Relaxed structures: Fm-3m Ir(111) on P42/mnm RuO2(101)

4 cells of Ir(111) on 1 of RuO2(101), with [1-21] along [010]; the film is strained by +0.4% and −4.8% in the plane and +1.2% along its normal. The learned potential PET-MAD placed the film on the substrate, for up to three pairs of terminations. DFT then relaxed up to 6 Å on each side of the interface, with the rest of the substrate held and the rest of the film rigid, and the same atoms of each slab alone.

The strained slab of Fm-3m Ir(111) alone (Ir24), relaxed in r2SCAN+rVV10:
24
Lattice="4.4686 0 0 0 5.4444 0 0 0 25.6" pbc="T T F"
Ir 3.399 1.307 7.257
Ir 1.165 2.668 7.257
Ir 3.399 4.029 7.257
Ir 1.165 5.39 7.257
Ir 0.449 1.307 9.46
Ir 2.683 2.668 9.46
Ir 0.449 4.029 9.46
Ir 2.683 5.39 9.46
Ir 1.963 1.307 11.688
Ir 4.198 2.668 11.688
Ir 1.963 4.029 11.688
Ir 4.198 5.39 11.688
Ir 3.466 1.308 13.925
Ir 1.232 2.669 13.925
Ir 3.466 4.03 13.925
Ir 1.232 5.391 13.925
Ir 0.516 1.306 16.144
Ir 2.75 2.668 16.144
Ir 0.516 4.029 16.144
Ir 2.75 5.39 16.144
Ir 2.03 1.305 18.341
Ir 4.264 2.666 18.341
Ir 2.03 4.027 18.341
Ir 4.264 5.389 18.341
